Relaxed surfaces of Tl2NpO4 (I4/mmm)

Miller indices refer to the conventional cell with roughly a = 4.3 Å, c = 13.8 Å. A slab's termination, or an adsorbate's site, needn't be the most stable one. Unless it was free, the lattice is the bulk crystal's, which may come from another functional.

A (001) slab (4 Np, 16 O and 8 Tl atoms), relaxed in r2SCAN with the first 8 atoms held:
28
Lattice="6.1213 0 0 0 6.1218 0 0 0 26.4535" pbc="T T F"
O 3.061 0 11.638
O 0 3.061 11.638
Tl 0 0 11.847
Tl 3.061 3.061 11.847
Tl 3.061 0 14.606
Tl 0 3.061 14.606
O 0 0 14.816
O 3.061 3.061 14.816
Tl 0 0 7.696
Tl 3.061 3.061 7.696
O 3.061 0 7.877
O 0 3.061 7.877
Np 3.061 0 9.746
O 1.53 1.53 9.731
O 4.591 1.53 9.731
Np 0 3.061 9.746
O 1.53 4.591 9.731
O 4.591 4.591 9.731
Np 0 0 16.707
O 1.53 1.53 16.723
O 4.591 1.53 16.723
Np 3.061 3.061 16.707
O 1.53 4.591 16.723
O 4.591 4.591 16.723
O 0 0 18.576
O 3.061 3.061 18.576
Tl 3.061 0 18.757
Tl 0 3.061 18.757

A (100) slab (10 Np, 40 O and 20 Tl atoms), relaxed in r2SCAN with the first 14 atoms held:
70
Lattice="8.6572 0 0 0 13.913 0 0 0 23.9572" pbc="T T F"
O 0 0 11.979
O 4.329 0 11.979
Tl 2.164 2.099 11.979
Tl 6.493 2.099 11.979
O 2.164 5.067 11.979
O 6.493 5.067 11.979
O 0 6.956 11.979
Np 2.164 6.956 11.979
O 4.329 6.956 11.979
Np 6.493 6.956 11.979
O 2.164 8.846 11.979
O 6.493 8.846 11.979
Tl 2.164 11.814 11.979
Tl 6.493 11.814 11.979
O 2.161 5.138 7.667
O 6.49 5.138 7.667
Np 2.161 6.956 7.692
O 4.326 6.956 7.708
Np 6.49 6.956 7.692
O 8.655 6.956 7.715
O 2.161 8.775 7.667
O 6.49 8.775 7.667
O 0.015 0 7.797
O 4.343 0 7.797
Tl 2.144 1.857 7.758
Tl 6.472 1.857 7.758
Tl 2.144 12.056 7.758
Tl 6.472 12.056 7.758
Np 0.002 0 9.819
O 2.167 0 9.76
Np 4.331 0 9.819
O 6.496 0 9.76
O 0.006 1.944 9.813
O 4.335 1.944 9.813
Tl 0 4.801 9.817
Tl 4.328 4.803 9.817
O 2.163 6.956 9.81
O 6.489 6.956 9.81
Tl 0 9.112 9.817
Tl 4.328 9.11 9.817
O 0.006 11.969 9.813
O 4.335 11.969 9.813
Np 4.327 0 14.138
Np 8.655 0 14.138
O 4.323 1.944 14.144
O 8.652 1.944 14.144
Tl 0 4.803 14.14
Tl 4.329 4.801 14.141
O 2.166 6.956 14.147
O 6.497 6.956 14.147
Tl 0 9.11 14.14
Tl 4.329 9.112 14.141
O 4.323 11.969 14.144
O 8.652 11.969 14.144
O 2.162 0 14.197
O 6.49 0 14.197
O 4.314 0 16.16
O 8.643 0 16.16
Tl 2.185 1.857 16.199
Tl 6.514 1.857 16.199
O 0.003 6.956 16.249
O 4.332 6.956 16.242
Tl 2.185 12.056 16.199
Tl 6.514 12.056 16.199
O 2.168 5.138 16.291
O 6.496 5.138 16.291
Np 2.167 6.956 16.266
Np 6.496 6.956 16.266
O 2.168 8.775 16.291
O 6.496 8.775 16.291

A (101) slab (6 Np, 24 O and 12 Tl atoms), relaxed in r2SCAN with the first 14 atoms held:
42
Lattice="7.6 0 0 2.4652 8.2988 0 0 0 26.8177" pbc="T T F"
O 2.173 1.613 11.783
O 3.405 5.763 11.783
Np 3.902 1.1 12.344
O 4.519 3.174 12.344
Np 5.135 5.249 12.344
O 5.751 7.324 12.344
O 5.632 0.586 12.906
O 6.864 4.735 12.906
Tl 1.981 3.928 13.788
Tl 3.214 8.077 13.788
O 3.286 1.283 14.411
O 4.519 5.432 14.411
Tl 5.823 2.787 15.034
Tl 7.056 6.936 15.034
O 3.511 1.215 7.695
O 4.744 5.365 7.695
Np 5.161 0.725 8.253
O 5.759 2.805 8.302
Np 6.393 4.875 8.253
O 6.992 6.955 8.302
O 6.833 0.229 8.776
O 8.065 4.378 8.776
Tl 3.198 3.566 9.537
Tl 4.431 7.716 9.537
O 4.545 0.909 10.276
O 5.778 5.058 10.276
Tl 7.054 2.421 10.941
Tl 8.287 6.57 10.941
O 0.954 1.976 16.084
O 2.186 6.125 16.084
Np 2.8 1.427 16.501
O 3.425 3.5 16.546
Np 4.033 5.577 16.501
O 4.656 7.649 16.545
O 4.624 0.885 16.894
O 5.857 5.035 16.894
Tl 7.223 0.113 17.65
Tl 8.456 4.263 17.65
O 2.409 1.543 18.473
O 3.642 5.693 18.473
Tl 4.335 3.229 19.067
Tl 5.568 7.378 19.066

A (102) slab (12 Np, 48 O and 24 Tl atoms), relaxed in r2SCAN with the first 34 atoms held:
84
Lattice="8.6572 0 0 0.0007 16.3865 0 0 0 28.4325" pbc="T T F"
O 2.164 3.62 12.434
O 6.493 3.62 12.434
Np 0 11.813 12.434
O 2.164 11.813 12.434
Np 4.329 11.813 12.434
O 6.493 11.813 12.434
Tl 2.164 8.888 13.163
Tl 6.493 8.888 13.163
O 2.164 0.872 13.273
O 6.492 0.872 13.273
O 0 13.417 13.432
O 4.329 13.417 13.432
Tl 0 5.401 13.543
Tl 4.328 5.401 13.543
O -0.001 2.476 14.271
Np 2.164 2.476 14.271
O 4.328 2.476 14.271
Np 6.492 2.476 14.271
O 0 10.669 14.271
O 4.328 10.669 14.271
Tl 0 15.937 15
Tl 4.329 15.937 15
O 0 7.922 15.111
O 4.328 7.922 15.111
O 2.164 4.08 15.27
O 6.492 4.08 15.27
Tl 2.164 12.451 15.38
Tl 6.493 12.451 15.38
O 2.164 1.333 16.109
O 6.492 1.333 16.109
Np 0 9.526 16.109
O 2.164 9.526 16.109
Np 4.328 9.526 16.109
O 6.493 9.526 16.109
Tl 4.323 4.712 7.805
Tl 8.651 3.854 7.881
O 6.586 5.681 8.848
O 2.064 5.685 8.852
Tl 8.643 7.275 9.411
O 1.573 3.086 9.72
O 7.076 3.084 9.721
Tl 1.657 11.22 9.65
Tl 6.081 11.27 9.682
Tl 4.312 7.641 10.077
O 4.323 4.207 10.231
Np 2.141 4.706 10.604
Np 6.506 4.704 10.604
O 0.162 12.902 10.673
O 4.502 12.897 10.687
O 8.652 5.264 10.906
Tl 8.647 1.629 11.268
Tl 4.314 1.832 11.338
O 0.055 10.184 11.4
O 4.396 10.156 11.403
O 2.697 6.327 11.521
O 5.949 6.326 11.516
Tl 2.037 14.461 11.559
Tl 6.37 14.481 11.609
Tl 2.165 6.568 16.775
Tl 6.491 6.568 16.774
O 2.163 15.029 16.967
O 6.494 15.029 16.967
O 4.329 11.106 17.092
O 8.657 11.107 17.093
Tl -0.001 3.111 17.302
Tl 4.328 3.113 17.307
O -0.001 0.227 17.868
Np 2.164 0.198 17.911
O 4.328 0.224 17.866
Np 6.492 0.198 17.911
O -0.001 8.402 17.981
O 4.329 8.401 17.979
O 4.329 5.686 18.74
O 8.656 5.686 18.738
O 2.165 1.719 18.885
O 6.491 1.719 18.885
Tl 2.163 10.085 19.04
Tl 6.493 10.085 19.04
Np 4.328 7.211 19.738
Np 8.657 7.211 19.738
O 2.164 7.261 19.669
O 6.492 7.262 19.67
O 0 8.699 20.754
O 4.328 8.7 20.753

A (103) slab (8 Np, 32 O and 16 Tl atoms), relaxed in r2SCAN with the first 28 atoms held:
56
Lattice="8.6572 0 0 2.1648 9.5158 0 0 0 29.0965" pbc="T T F"
O 2.164 4.99 11.953
O 6.493 4.99 11.953
O 2.164 2.132 12.246
O 6.493 2.132 12.246
O 4.329 8.79 12.539
O 8.657 8.79 12.539
Tl 4.328 3.666 13.678
Tl 8.657 3.666 13.678
Np 2.164 0.655 13.828
O 4.328 0.655 13.828
Np 6.492 0.655 13.828
O 8.657 0.655 13.828
Tl 2.164 7.16 13.979
Tl 6.493 7.16 13.979
O 2.164 2.036 15.118
O 6.492 2.036 15.118
O 4.328 8.694 15.411
O 8.657 8.694 15.411
O 4.328 5.836 15.704
O 8.657 5.836 15.704
Tl 4.328 0.712 16.843
Tl 8.657 0.712 16.843
O 2.164 7.217 16.993
Np 4.328 7.217 16.993
O 6.493 7.217 16.993
Np 8.657 7.217 16.993
Tl 2.164 4.207 17.143
Tl 6.492 4.207 17.143
Tl 3.876 3.508 7.841
Tl 8.204 3.508 7.841
O 2.327 4.962 9.139
O 6.655 4.962 9.139
O 2.223 2.155 9.361
O 6.551 2.155 9.361
Tl 4.169 6.344 10.342
Tl 8.497 6.344 10.342
O 4.33 3.585 10.624
O 8.659 3.585 10.624
Np 2.161 3.576 10.656
Np 6.489 3.576 10.656
Tl 4.283 0.612 10.833
Tl 8.612 0.612 10.833
O 4.328 8.572 18.272
O 8.657 8.572 18.272
O 4.329 5.734 18.598
O 8.657 5.734 18.598
O 4.328 2.935 18.926
O 8.657 2.935 18.926
Tl 2.163 7.243 19.98
Tl 6.492 7.243 19.98
O 2.164 4.348 20.088
Np 4.328 4.282 20.148
O 6.493 4.348 20.088
Np 8.657 4.282 20.148
O 4.328 5.593 21.386
O 8.657 5.593 21.386

A (105) slab (10 Np, 40 O and 20 Tl atoms), relaxed in r2SCAN with the first 32 atoms held:
70
Lattice="8.6572 0 0 -2.1635 12.8646 0 0 0 29.1876" pbc="T T F"
O 2.164 2.963 12.175
O 6.493 2.963 12.175
Tl 2.164 8.209 12.331
Tl 6.493 8.209 12.331
Np 0 11.165 12.926
O 2.165 11.165 12.926
Np 4.329 11.165 12.926
O 6.493 11.165 12.926
Tl 0 1.255 13.521
Tl 4.328 1.255 13.521
O 0 6.502 13.678
O 4.329 6.502 13.678
O 0 9.344 14.097
O 4.329 9.344 14.097
O 0 12.186 14.516
O 4.329 12.186 14.516
Tl 2.164 4.568 14.672
Tl 6.493 4.568 14.672
Np 0 7.523 15.267
O 2.164 7.523 15.267
Np 4.329 7.523 15.267
O 6.493 7.523 15.267
Tl 2.164 10.479 15.862
Tl 6.493 10.479 15.862
O 0 2.861 16.018
O 4.328 2.861 16.018
O 0 5.703 16.437
O 4.328 5.703 16.437
O 0 8.545 16.856
O 4.329 8.545 16.856
Tl 2.164 0.927 17.013
Tl 6.492 0.927 17.013
Tl 3.876 2.563 7.813
Tl 8.205 2.563 7.813
O 2.235 0.886 8.943
O 6.564 0.886 8.943
O 2.324 3.649 9.45
O 6.652 3.649 9.45
Tl 2.093 11.867 10.001
Tl 6.421 11.867 10.001
O 0.007 1.943 10.534
O 4.335 1.943 10.534
Np 2.165 1.92 10.563
Np 6.494 1.92 10.563
Tl -0.123 4.673 10.931
Tl 4.206 4.673 10.931
O 0.008 10.132 11.365
O 4.337 10.132 11.365
O 2.178 0.103 11.714
O 6.506 0.103 11.714
Np 0 3.88 17.606
O 2.164 3.87 17.628
Np 4.328 3.881 17.606
O 6.493 3.87 17.628
Tl 2.162 6.867 18.132
Tl 6.491 6.867 18.132
O 2.165 12.121 18.425
O 6.493 12.121 18.425
O 0.001 2.049 18.796
O 4.33 2.049 18.796
O 0 4.881 19.175
O 4.329 4.881 19.175
Np -0.001 0.261 19.941
O 2.164 0.341 19.897
Np 4.328 0.261 19.941
O 6.493 0.341 19.897
Tl 2.161 3.17 20.51
Tl 6.49 3.17 20.51
O 0 1.224 21.464
O 4.328 1.224 21.464

A (110) slab (4 Np, 16 O and 8 Tl atoms), relaxed in r2SCAN with the first 12 atoms held:
28
Lattice="6.1213 0 0 -3.0607 6.9565 0 0 0 27.5437" pbc="T T F"
Np 3.061 0 12.241
O 3.061 1.889 12.241
Tl 0 2.099 12.241
Tl 3.061 4.858 12.241
O 0 5.067 12.241
O 1.53 0 13.772
O 4.591 0 13.772
Np 0 0 15.302
O 0 1.889 15.302
Tl 3.061 2.099 15.302
Tl 0 4.858 15.302
O 3.061 5.067 15.302
O 4.41 0 8.182
Np 6.077 0 9.219
O -0.032 1.877 9.248
Tl 3.229 2.083 9.173
Tl 0.169 4.873 9.173
O 3.029 5.079 9.248
O 1.696 0 10.45
O 4.772 0 10.976
O 1.711 0 16.567
O 4.757 0 17.094
Np 3.016 0 18.324
O 3.029 1.877 18.296
O -0.032 5.079 18.296
Tl 0.168 2.083 18.371
Tl 3.229 4.873 18.371
O 1.349 0 19.362

A (107) slab (12 Np, 48 O and 24 Tl atoms), relaxed in r2SCAN with the first 42 atoms held:
84
Lattice="8.6572 0 0 2.1655 16.6709 0 0 0 28.8585" pbc="T T F"
Tl 4.329 11.767 11.976
Tl 8.658 11.767 11.976
O 2.165 16.576 12.076
O 6.494 16.576 12.076
Tl 2.164 4.714 12.177
Tl 6.493 4.714 12.177
O 4.328 2.66 12.89
O 8.657 2.66 12.89
Np 2.165 14.609 12.98
O 4.329 14.609 12.98
Np 6.493 14.609 12.98
O 8.658 14.609 12.98
O 2.164 9.887 13.069
O 6.493 9.887 13.069
Tl 4.329 7.833 13.782
Tl 8.657 7.833 13.782
O 2.165 12.642 13.883
O 6.493 12.642 13.883
Tl 2.164 0.781 13.983
Tl 6.492 0.781 13.983
O 2.165 15.397 14.697
O 6.493 15.397 14.697
Np 2.164 10.675 14.786
O 4.329 10.675 14.786
Np 6.493 10.675 14.786
O 8.657 10.675 14.786
O 2.164 5.953 14.875
O 6.493 5.953 14.875
Tl 4.328 3.899 15.588
Tl 8.657 3.899 15.588
O 2.164 8.708 15.689
O 6.493 8.708 15.689
Tl 4.329 13.518 15.79
Tl 8.658 13.518 15.79
O 2.164 11.464 16.503
O 6.493 11.464 16.503
Np 2.164 6.742 16.592
O 4.328 6.742 16.592
Np 6.493 6.742 16.592
O 8.657 6.742 16.592
O 2.164 2.019 16.681
O 6.492 2.019 16.681
O 4.329 5.042 7.721
O 8.657 5.042 7.721
Tl 2.162 2.988 8.395
Tl 6.491 2.988 8.395
O 2.164 5.699 9.394
O 6.493 5.698 9.394
Np 4.328 5.781 9.365
Np 8.657 5.781 9.365
O 4.329 1.093 9.484
O 8.657 1.093 9.484
O 4.329 3.848 10.246
O 8.658 3.848 10.246
Tl 4.327 15.709 10.227
Tl 8.656 15.709 10.227
O 4.328 6.562 11.007
O 8.657 6.562 11.007
O 2.164 1.878 11.154
Np 4.328 1.872 11.177
O 6.493 1.878 11.154
Np 8.657 1.872 11.177
O 2.165 13.828 11.278
O 6.494 13.828 11.278
O 2.173 4.783 17.53
O 6.5 4.783 17.53
Tl 4.324 9.574 17.546
Tl 8.653 9.574 17.546
Tl 4.197 0.153 17.684
Tl 8.527 0.153 17.685
O 2.172 7.528 18.286
O 6.5 7.528 18.286
Np 2.163 2.829 18.422
O 4.333 2.799 18.443
Np 6.492 2.828 18.422
O 8.662 2.801 18.442
O 2.325 0.959 19.287
O 6.656 0.959 19.287
Tl 4.266 5.647 19.388
Tl 8.595 5.647 19.389
O 2.232 3.629 20.168
O 6.56 3.629 20.168
Tl 3.852 1.808 21.064
Tl 8.181 1.807 21.064

A (112) slab (4 Np, 16 O and 8 Tl atoms), relaxed in r2SCAN with the first 8 atoms held:
28
Lattice="6.1218 0 0 0 7.6 0 0 0 26.506" pbc="T T F"
Np 3.061 1.233 11.852
O 3.061 7.103 12.613
Tl 0 6.912 12.697
O 1.53 1.849 13.253
O 4.591 1.849 13.253
Tl 3.061 4.386 13.809
O 0 4.195 13.893
Np 0 2.465 14.654
Tl 2.915 2.007 8.245
O 1.826 7.38 8.152
O 0.106 1.877 8.471
Np 0.08 0.114 9.063
O 0.027 5.96 9.69
Tl 2.995 5.807 9.774
O 4.374 0.52 10.137
O 1.306 0.696 10.753
Tl 0.043 3.277 10.967
O 3.027 2.937 11.069
O 6.088 0.761 15.437
Tl 3.103 0.42 15.538
O 4.366 3.002 15.753
O 1.313 3.177 16.369
Tl 6.056 5.49 16.733
O 3.088 5.337 16.817
Np 3.141 3.583 17.444
O 3.168 1.82 18.034
Tl 5.976 1.69 18.261
O 4.887 3.917 18.354

A (314) slab (10 Np, 40 O and 20 Tl atoms, net moment 2 μB), relaxed in r2SCAN with the first 22 atoms held:
70
Lattice="7.6 0 0 2.4652 13.4648 0 0 0 28.2238" pbc="T T F"
Np 6.367 7.184 12.24
Tl 4.447 10.319 12.745
O 3.405 3.552 12.821
O 5.751 5.21 12.876
O 8.097 6.868 12.931
O 6.984 11.942 12.876
Tl 7.056 0.1 13.008
Np 5.135 3.235 13.513
Tl 3.214 6.37 14.019
O 4.638 13.067 14.095
O 4.519 1.261 14.15
O 6.864 2.918 14.205
O 5.751 7.993 14.15
Tl 8.288 9.616 14.282
Np 6.367 12.751 14.787
Tl 1.981 2.421 15.292
O 4.519 4.044 15.424
O 3.405 9.118 15.369
O 5.751 10.776 15.424
O 8.097 12.434 15.479
Tl 7.056 5.667 15.556
Np 5.135 8.802 16.061
Tl 6.956 12.634 7.813
O 6.613 0.639 8.034
Tl 1.902 2.305 8.048
O 5.366 6.243 8.119
O 7.737 7.36 8.119
Np 7.075 5.601 8.354
O 1.178 4.889 8.533
O 6.337 3.815 8.661
Tl 2.862 12.147 8.994
Tl 5.711 8.961 9.05
O 8.442 10.699 9.176
O 4.275 1.493 9.277
Np 6.191 1.679 9.651
O 0.515 1.86 10.019
Tl 1.708 8.266 10.091
O 6.088 11.793 10.186
Tl 4.156 4.969 10.364
O 6.923 6.094 10.478
O 8.649 13.193 10.667
Np 7.725 11.224 11.015
O 6.978 9.095 11.29
Tl 2.946 0.747 11.418
O 5.789 2.582 11.477
O 4.636 7.462 11.526
Tl 8.222 4.093 11.739
O 9.35 10.679 11.869
O 4.424 6.805 16.504
Tl 3.312 12.046 16.503
O 3.181 0.224 16.597
O 6.818 8.388 16.776
Tl 5.988 1.638 16.896
O 2.177 4.824 16.881
Np 4.083 4.793 17.358
O 5.997 4.77 17.813
Tl 2.227 7.795 17.807
O 3.814 2.7 18.128
O 4.417 9.273 18.105
O 1.262 1.659 18.238
Tl 7.386 11.126 18.229
Np 2.924 0.888 18.611
Tl 0.842 4.229 18.904
O 4.583 0.19 19.024
O 3.659 5.777 19.015
O 4.499 12.487 18.962
Tl 5.818 7.115 19.221
O 2.263 10.649 19.387
Np 4.037 10.543 19.847
O 5.749 10.352 20.441
